Relaxed structures from a DFT study of interstitial H near the interface of pseudomorphic Al0.25Ga0.75N on GaN(0001)

They can include metastable forms and reference structures, such as a clean host or a free molecule. Learned potentials proposed many of the starting structures, and made any amorphous part.

A periodic cell (Al40Ga280HN320, net moment 1 μB), relaxed in HSE06:
641
Lattice="12.7344 11.0283 0 -12.7344 11.0283 0 0 0 25.7721" pbc="T T T"
N 6.346 7.341 0.648
N -0.002 1.84 0.712
N -4.779 4.595 0.711
N -1.59 4.596 0.711
N 1.588 4.594 0.712
N 4.773 4.59 0.711
N -6.368 7.353 0.667
N -3.185 7.355 0.712
N -0.003 7.353 0.667
N 3.178 7.354 0.711
N -11.143 10.108 0.712
N -7.962 10.108 0.712
N -4.775 10.109 0.712
N -1.595 10.108 0.712
N 1.593 10.108 0.712
N 4.774 10.107 0.713
N 7.96 10.13 0.691
N 11.137 10.107 0.713
N -9.553 12.865 0.667
N -6.368 12.869 0.712
N -3.185 12.867 0.668
N 0 12.867 0.712
N 3.183 12.866 0.668
N 6.364 12.873 0.711
N 9.551 12.871 0.667
N -4.779 15.624 0.713
N -1.588 15.618 0.711
N 1.589 15.622 0.712
N 4.776 15.624 0.711
N -3.166 18.372 0.691
N 0.004 18.38 0.667
N 3.184 18.383 0.711
Ga -3.184 3.673 1.335
Ga -0.002 3.676 1.348
Ga 3.181 3.669 1.335
Ga -4.781 6.437 1.335
Ga -1.589 6.437 1.335
Ga 1.583 6.436 1.335
Ga 4.772 6.432 1.332
Ga -9.552 9.191 1.348
Ga -6.368 9.185 1.335
Ga -3.185 9.191 1.348
Ga -0.001 9.185 1.335
Ga 3.183 9.19 1.348
Ga 6.373 9.181 1.329
Ga 9.543 9.186 1.342
Ga -11.14 11.95 1.336
Ga 1.596 11.949 1.336
Ga 4.77 11.95 1.335
Ga 11.136 11.95 1.335
Ga -7.965 11.95 1.335
Ga -4.772 11.951 1.336
Ga -1.598 11.95 1.335
Ga 7.963 11.958 1.332
Ga -6.369 14.706 1.348
Ga -3.185 14.7 1.335
Ga 0 14.702 1.348
Ga 3.183 14.699 1.335
Ga 6.365 14.707 1.348
Ga -4.781 17.472 1.329
Ga -1.581 17.46 1.332
Ga 1.588 17.464 1.335
Ga 4.78 17.465 1.335
Ga -0.002 20.213 1.335
H 7.949 8.266 2.247
N -3.185 3.675 3.293
N 0 3.678 3.301
N 3.182 3.674 3.293
N -4.778 6.434 3.293
N -1.591 6.435 3.293
N 1.588 6.435 3.293
N 4.774 6.433 3.293
N -9.55 9.19 3.301
N -6.368 9.188 3.293
N -3.185 9.19 3.301
N -0.003 9.188 3.293
N 3.177 9.191 3.302
N 6.349 9.198 3.312
N 9.566 9.2 3.318
N -11.142 11.949 3.294
N -7.963 11.947 3.293
N -4.775 11.948 3.294
N -1.594 11.947 3.293
N 1.592 11.949 3.294
N 4.77 11.953 3.294
N 7.96 11.95 3.292
N 11.142 11.953 3.294
N -6.37 14.7 3.302
N -3.183 14.697 3.294
N -0.001 14.704 3.301
N 3.182 14.704 3.293
N 6.366 14.705 3.301
N -4.778 17.443 3.312
N -1.59 17.462 3.292
N 1.589 17.463 3.293
N 4.776 17.463 3.293
N 0.004 20.217 3.294
Ga 0.001 1.84 3.93
Ga -4.776 4.596 3.93
Ga -1.594 4.596 3.93
Ga 1.592 4.596 3.93
Ga 4.773 4.595 3.931
Ga 6.36 7.349 3.942
Ga -6.368 7.352 3.933
Ga -3.185 7.351 3.93
Ga -0.002 7.352 3.933
Ga 3.181 7.352 3.931
Ga -11.141 10.11 3.931
Ga -7.959 10.109 3.93
Ga -4.777 10.109 3.93
Ga -1.593 10.109 3.93
Ga 1.586 10.11 3.931
Ga 4.759 10.119 3.939
Ga 7.957 10.117 3.938
Ga 11.157 10.118 3.938
Ga -9.552 12.866 3.934
Ga -6.37 12.862 3.931
Ga -3.183 12.863 3.934
Ga -0.002 12.865 3.93
Ga 3.18 12.87 3.934
Ga 6.365 12.866 3.931
Ga 9.55 12.867 3.934
Ga -4.776 15.606 3.939
Ga -1.594 15.623 3.931
Ga 1.591 15.625 3.93
Ga 4.773 15.625 3.93
Ga -3.179 18.376 3.939
Ga 0 18.381 3.934
Ga 3.183 18.38 3.93
N -0.001 1.839 5.888
N -4.776 4.596 5.887
N -1.593 4.596 5.887
N 1.591 4.596 5.887
N 4.774 4.595 5.888
N -6.368 7.352 5.889
N -3.185 7.352 5.887
N -0.001 7.352 5.889
N 3.182 7.352 5.888
N 6.365 7.352 5.895
N -11.143 10.11 5.888
N -7.959 10.109 5.887
N -4.777 10.109 5.887
N -1.593 10.109 5.887
N 1.589 10.11 5.888
N 4.77 10.112 5.894
N 7.957 10.111 5.893
N 11.146 10.112 5.893
N -9.552 12.866 5.889
N -6.369 12.865 5.888
N -3.184 12.865 5.89
N -0.001 12.866 5.888
N 3.182 12.867 5.889
N 6.366 12.866 5.888
N 9.55 12.867 5.89
N -4.776 15.619 5.894
N -1.594 15.623 5.888
N 1.59 15.624 5.887
N 4.774 15.624 5.887
N -3.184 18.38 5.893
N -0.001 18.381 5.889
N 3.183 18.38 5.887
Ga -3.185 3.677 6.523
Ga -0.001 3.677 6.524
Ga 3.182 3.677 6.524
Ga -4.776 6.433 6.523
Ga -1.593 6.433 6.524
Ga 1.591 6.433 6.524
Ga 4.772 6.432 6.526
Ga -9.551 9.19 6.524
Ga -6.368 9.19 6.524
Ga -3.185 9.19 6.523
Ga -0.002 9.191 6.524
Ga 3.18 9.19 6.527
Ga 6.364 9.192 6.525
Ga 9.551 9.192 6.525
Ga -11.144 11.947 6.524
Ga -7.96 11.946 6.524
Ga -4.777 11.947 6.524
Ga -1.592 11.946 6.524
Ga 1.59 11.947 6.524
Ga 4.773 11.95 6.527
Ga 7.957 11.949 6.526
Ga 11.143 11.95 6.526
Ga -6.37 14.702 6.527
Ga -3.183 14.703 6.527
Ga -0.001 14.704 6.524
Ga 3.182 14.706 6.524
Ga 6.366 14.705 6.523
Ga -4.776 17.459 6.525
Ga -1.592 17.46 6.526
Ga 1.591 17.462 6.524
Ga 4.774 17.461 6.524
Ga 0.001 20.219 6.526
N -3.185 3.677 8.479
N -0.001 3.677 8.482
N 3.182 3.677 8.479
N -4.776 6.433 8.479
N -1.593 6.433 8.479
N 1.591 6.433 8.479
N 4.773 6.433 8.481
N -9.552 9.19 8.482
N -6.368 9.191 8.479
N -3.185 9.19 8.482
N -0.001 9.191 8.48
N 3.182 9.19 8.484
N 6.365 9.191 8.48
N 9.55 9.191 8.483
N -11.144 11.947 8.48
N -7.96 11.947 8.48
N -4.777 11.947 8.48
N -1.593 11.947 8.48
N 1.59 11.947 8.48
N 4.774 11.948 8.482
N 7.958 11.948 8.481
N 11.142 11.948 8.481
N -6.369 14.704 8.484
N -3.184 14.704 8.482
N -0.001 14.704 8.482
N 3.182 14.705 8.479
N 6.366 14.705 8.482
N -4.776 17.461 8.481
N -1.593 17.461 8.481
N 1.591 17.461 8.479
N 4.774 17.461 8.479
N 0 20.219 8.481
Ga -0.001 1.837 9.117
Ga -4.775 4.596 9.116
Ga -1.594 4.596 9.116
Ga 1.592 4.596 9.116
Ga 4.773 4.596 9.118
Ga -6.368 7.352 9.114
Ga -3.185 7.351 9.116
Ga -0.001 7.352 9.114
Ga 3.182 7.351 9.118
Ga 6.366 7.352 9.114
Ga -11.144 10.11 9.117
Ga -7.959 10.11 9.116
Ga -4.778 10.11 9.116
Ga -1.592 10.11 9.116
Ga 1.589 10.11 9.117
Ga 4.775 10.11 9.117
Ga 7.957 10.11 9.117
Ga 11.143 10.11 9.117
Ga -9.552 12.866 9.114
Ga -6.368 12.864 9.117
Ga -3.185 12.866 9.115
Ga -0.001 12.865 9.116
Ga 3.182 12.867 9.115
Ga 6.366 12.866 9.117
Ga 9.55 12.867 9.115
Ga -4.775 15.624 9.117
Ga -1.594 15.624 9.118
Ga 1.592 15.624 9.116
Ga 4.773 15.624 9.116
Ga -3.185 18.379 9.117
Ga -0.001 18.38 9.115
Ga 3.183 18.379 9.116
N -0.001 1.836 11.074
N -4.774 4.597 11.073
N -1.595 4.597 11.073
N 1.593 4.597 11.073
N 4.772 4.596 11.074
N -3.185 7.35 11.073
N 3.182 7.35 11.074
N -6.368 7.352 11.068
N -0.001 7.352 11.068
N 6.366 7.352 11.068
N -11.146 10.111 11.074
N -7.958 10.111 11.073
N -4.779 10.111 11.073
N -1.591 10.111 11.073
N 1.588 10.111 11.074
N 4.776 10.111 11.074
N 7.955 10.111 11.073
N 11.144 10.111 11.074
N -9.552 12.866 11.068
N -6.368 12.863 11.074
N -3.185 12.866 11.069
N -0.001 12.864 11.073
N 3.182 12.867 11.069
N 6.366 12.864 11.074
N 9.55 12.867 11.069
N -4.774 15.625 11.074
N -1.595 15.625 11.074
N 1.593 15.625 11.073
N 4.772 15.625 11.073
N -3.185 18.378 11.073
N -0.001 18.381 11.069
N 3.182 18.378 11.073
Ga -3.185 3.674 11.711
Ga -0.001 3.676 11.7
Ga 3.182 3.674 11.712
Ga -4.779 6.434 11.711
Ga -1.591 6.435 11.711
Ga 1.588 6.434 11.712
Ga 4.776 6.434 11.712
Ga -9.552 9.19 11.7
Ga -6.368 9.188 11.711
Ga -3.185 9.19 11.7
Ga -0.001 9.188 11.711
Ga 3.182 9.191 11.7
Ga 6.366 9.188 11.711
Ga 9.55 9.19 11.7
Ga -11.142 11.949 11.712
Ga -7.962 11.948 11.711
Ga -4.775 11.948 11.712
Ga -1.595 11.948 11.711
Ga 1.592 11.949 11.712
Ga 4.772 11.949 11.712
Ga 7.96 11.949 11.712
Ga 11.14 11.949 11.711
Ga -6.368 14.704 11.7
Ga -3.185 14.702 11.712
Ga -0.001 14.704 11.7
Ga 3.182 14.702 11.711
Ga 6.366 14.705 11.7
Ga -4.779 17.463 11.711
Ga -1.591 17.463 11.712
Ga 1.589 17.463 11.712
Ga 4.776 17.463 11.711
Ga -0.001 20.216 11.712
N -0.001 3.676 13.648
N -9.552 9.19 13.648
N -3.185 9.19 13.648
N 3.182 9.19 13.648
N 9.55 9.19 13.648
N -6.368 14.704 13.648
N -0.001 14.704 13.648
N 6.366 14.705 13.648
N -3.185 3.642 13.672
N 3.182 3.641 13.672
N -4.807 6.451 13.672
N -1.563 6.451 13.672
N 1.56 6.451 13.672
N 4.804 6.451 13.672
N -6.368 9.156 13.672
N -0.001 9.156 13.672
N 6.366 9.156 13.672
N -11.114 11.965 13.672
N -7.99 11.965 13.672
N -4.747 11.965 13.672
N -1.623 11.965 13.672
N 1.621 11.965 13.672
N 4.744 11.965 13.672
N 7.988 11.965 13.672
N 11.111 11.965 13.672
N -3.185 14.67 13.672
N 3.182 14.67 13.672
N -4.807 17.479 13.672
N -1.563 17.479 13.672
N 1.561 17.479 13.672
N 4.804 17.479 13.672
N -0.001 20.184 13.672
Ga -0.001 1.84 14.289
Ga -4.778 4.594 14.289
Ga -1.591 4.594 14.289
Ga 1.589 4.594 14.289
Ga 4.776 4.594 14.289
Al -6.368 7.352 14.275
Ga -3.185 7.354 14.289
Al -0.001 7.352 14.275
Ga 3.182 7.354 14.288
Al 6.366 7.352 14.274
Ga -11.142 10.108 14.289
Ga -7.962 10.108 14.289
Ga -4.775 10.108 14.289
Ga -1.595 10.108 14.289
Ga 1.592 10.108 14.289
Ga 4.773 10.108 14.288
Ga 7.959 10.108 14.288
Ga 11.14 10.108 14.288
Al -9.552 12.866 14.275
Ga -6.368 12.868 14.289
Al -3.185 12.866 14.275
Ga -0.001 12.868 14.289
Al 3.182 12.866 14.275
Ga 6.366 12.868 14.288
Al 9.55 12.867 14.274
Ga -4.778 15.623 14.288
Ga -1.591 15.622 14.289
Ga 1.589 15.623 14.289
Ga 4.776 15.623 14.289
Ga -3.185 18.382 14.288
Al -0.001 18.381 14.274
Ga 3.183 18.382 14.289
N -0.001 1.873 16.245
N -4.807 4.578 16.245
N -1.563 4.578 16.245
N 1.56 4.578 16.245
N 4.804 4.577 16.245
N -6.368 7.352 16.17
N -3.185 7.387 16.245
N -0.001 7.352 16.17
N 3.182 7.387 16.245
N 6.366 7.352 16.169
N -11.113 10.092 16.245
N -7.99 10.092 16.245
N -4.746 10.092 16.245
N -1.623 10.092 16.245
N 1.621 10.092 16.245
N 4.744 10.092 16.245
N 7.988 10.092 16.245
N 11.111 10.092 16.245
N -9.552 12.866 16.17
N -6.368 12.901 16.245
N -3.185 12.866 16.17
N -0.001 12.901 16.245
N 3.182 12.866 16.17
N 6.366 12.902 16.245
N 9.55 12.867 16.169
N -4.807 15.606 16.245
N -1.563 15.606 16.245
N 1.56 15.606 16.245
N 4.804 15.606 16.245
N -3.185 18.415 16.245
N -0.001 18.38 16.169
N 3.183 18.416 16.245
Ga -3.185 3.668 16.848
Al -0.001 3.676 16.844
Ga 3.182 3.668 16.848
Ga -4.784 6.438 16.848
Ga -1.586 6.438 16.848
Ga 1.583 6.437 16.848
Ga 4.781 6.437 16.848
Al -9.552 9.19 16.844
Ga -6.368 9.182 16.849
Al -3.185 9.19 16.845
Ga -0.001 9.182 16.848
Al 3.182 9.19 16.844
Ga 6.366 9.182 16.847
Al 9.55 9.19 16.843
Ga -11.137 11.952 16.848
Ga -7.967 11.952 16.848
Ga -4.769 11.951 16.849
Ga -1.6 11.951 16.849
Ga 1.598 11.952 16.848
Ga 4.767 11.952 16.848
Ga 7.965 11.952 16.848
Ga 11.134 11.952 16.848
Al -6.368 14.704 16.844
Ga -3.185 14.696 16.848
Al -0.001 14.704 16.844
Ga 3.182 14.696 16.848
Al 6.366 14.705 16.844
Ga -4.784 17.466 16.848
Ga -1.586 17.466 16.848
Ga 1.583 17.466 16.848
Ga 4.781 17.466 16.848
Ga -0.001 20.21 16.848
N -0.001 3.676 18.737
N -9.552 9.19 18.737
N -3.185 9.191 18.737
N 3.182 9.191 18.736
N 9.55 9.191 18.735
N -6.368 14.704 18.736
N -0.001 14.704 18.736
N 6.366 14.705 18.736
N -3.185 3.639 18.805
N 3.182 3.638 18.805
N -4.809 6.452 18.806
N -1.561 6.452 18.806
N 1.558 6.452 18.805
N 4.806 6.452 18.805
N -6.368 9.153 18.806
N -0.001 9.153 18.806
N 6.366 9.153 18.804
N -11.111 11.966 18.805
N -7.993 11.966 18.806
N -4.744 11.966 18.806
N -1.625 11.966 18.806
N 1.623 11.966 18.805
N 4.741 11.966 18.805
N 7.99 11.967 18.805
N 11.109 11.966 18.805
N -3.185 14.667 18.805
N 3.182 14.667 18.805
N -4.809 17.48 18.804
N -1.56 17.48 18.805
N 1.559 17.48 18.805
N 4.807 17.48 18.805
N -0.001 20.181 18.805
Ga -0.001 1.846 19.409
Ga -4.783 4.591 19.409
Ga -1.586 4.591 19.409
Ga 1.584 4.591 19.409
Ga 4.781 4.591 19.408
Al -6.368 7.352 19.409
Ga -3.185 7.36 19.41
Al -0.001 7.352 19.408
Ga 3.182 7.36 19.408
Al 6.366 7.352 19.406
Ga -11.137 10.105 19.409
Ga -7.967 10.105 19.41
Ga -4.77 10.106 19.41
Ga -1.6 10.105 19.41
Ga 1.597 10.105 19.41
Ga 4.767 10.106 19.408
Ga 7.965 10.106 19.407
Ga 11.135 10.106 19.408
Al -9.552 12.866 19.408
Ga -6.368 12.874 19.41
Al -3.185 12.866 19.409
Ga -0.001 12.874 19.41
Al 3.182 12.866 19.408
Ga 6.366 12.875 19.408
Al 9.55 12.867 19.407
Ga -4.783 15.619 19.408
Ga -1.586 15.619 19.408
Ga 1.584 15.619 19.409
Ga 4.781 15.62 19.409
Ga -3.184 18.388 19.407
Al -0.001 18.381 19.407
Ga 3.182 18.388 19.409
N -6.368 7.353 21.298
N -0.002 7.352 21.298
N 6.365 7.352 21.296
N -9.552 12.866 21.298
N -3.185 12.866 21.298
N 3.183 12.866 21.298
N 9.551 12.867 21.296
N 0 18.381 21.296
N -0.001 1.875 21.368
N -4.809 4.577 21.367
N -1.561 4.577 21.367
N 1.558 4.577 21.367
N 4.806 4.575 21.366
N -3.185 7.39 21.368
N 3.181 7.39 21.366
N -11.112 10.091 21.367
N -7.993 10.091 21.368
N -4.744 10.091 21.368
N -1.625 10.091 21.368
N 1.623 10.091 21.368
N 4.741 10.091 21.366
N 7.99 10.092 21.365
N 11.11 10.091 21.366
N -6.369 12.904 21.368
N -0.001 12.903 21.368
N 6.365 12.905 21.366
N -4.809 15.604 21.366
N -1.56 15.603 21.366
N 1.559 15.605 21.367
N 4.806 15.605 21.367
N -3.184 18.417 21.365
N 3.183 18.418 21.367
Ga -3.185 3.668 21.97
Al -0.001 3.676 21.972
Ga 3.182 3.667 21.971
Ga -4.784 6.438 21.971
Ga -1.586 6.438 21.971
Ga 1.583 6.438 21.971
Ga 4.78 6.436 21.966
Al -9.552 9.191 21.972
Ga -6.368 9.182 21.971
Al -3.185 9.191 21.972
Ga -0.001 9.182 21.971
Al 3.182 9.19 21.972
Ga 6.365 9.182 21.966
Al 9.55 9.191 21.968
Ga -11.137 11.952 21.971
Ga -7.968 11.952 21.971
Ga -4.769 11.952 21.971
Ga -1.6 11.952 21.971
Ga 1.598 11.952 21.971
Ga 4.767 11.952 21.971
Ga 7.965 11.954 21.967
Ga 11.134 11.952 21.971
Al -6.368 14.705 21.972
Ga -3.185 14.696 21.971
Al -0.001 14.704 21.972
Ga 3.183 14.696 21.971
Al 6.366 14.705 21.971
Ga -4.784 17.465 21.967
Ga -1.583 17.465 21.967
Ga 1.583 17.466 21.97
Ga 4.782 17.466 21.971
Ga -0.001 20.21 21.971
N -3.184 3.638 23.927
N 3.182 3.636 23.928
N -0.002 3.676 23.866
N -4.811 6.454 23.928
N -1.559 6.454 23.928
N 1.555 6.453 23.927
N 4.804 6.45 23.921
N -9.552 9.191 23.866
N -6.368 9.151 23.928
N -3.185 9.191 23.866
N -0.001 9.151 23.928
N 3.183 9.19 23.866
N 6.365 9.151 23.922
N 9.55 9.191 23.86
N -11.11 11.967 23.928
N -7.995 11.967 23.928
N -4.742 11.968 23.928
N -1.627 11.967 23.928
N 1.626 11.967 23.928
N 4.741 11.967 23.928
N 7.992 11.973 23.921
N 11.107 11.967 23.928
N -6.368 14.705 23.866
N -3.185 14.665 23.928
N 0 14.703 23.865
N 3.183 14.665 23.928
N 6.366 14.706 23.865
N -4.811 17.481 23.922
N -1.554 17.479 23.921
N 1.558 17.481 23.927
N 4.809 17.482 23.928
N -0.002 20.179 23.928
Ga -0.002 1.843 24.53
Ga -4.781 4.593 24.53
Ga -1.588 4.594 24.53
Ga 1.586 4.593 24.53
Ga 4.777 4.592 24.529
Al 6.362 7.35 24.527
Al -6.368 7.353 24.54
Ga -3.185 7.358 24.53
Al -0.002 7.353 24.539
Ga 3.181 7.357 24.529
Ga -11.14 10.107 24.53
Ga -7.965 10.107 24.53
Ga -4.772 10.107 24.53
Ga -1.597 10.107 24.53
Ga 1.596 10.106 24.53
Ga 4.771 10.106 24.53
Ga 7.962 10.111 24.517
Ga 11.136 10.106 24.53
Al -9.553 12.866 24.54
Ga -6.368 12.872 24.531
Al -3.185 12.867 24.54
Ga 0 12.871 24.53
Al 3.183 12.866 24.54
Ga 6.366 12.873 24.529
Al 9.55 12.868 24.538
Ga -4.781 15.622 24.53
Ga -1.587 15.62 24.529
Ga 1.587 15.621 24.53
Ga 4.779 15.622 24.53
Ga -3.181 18.383 24.517
Al 0 18.38 24.538
Ga 3.183 18.386 24.53
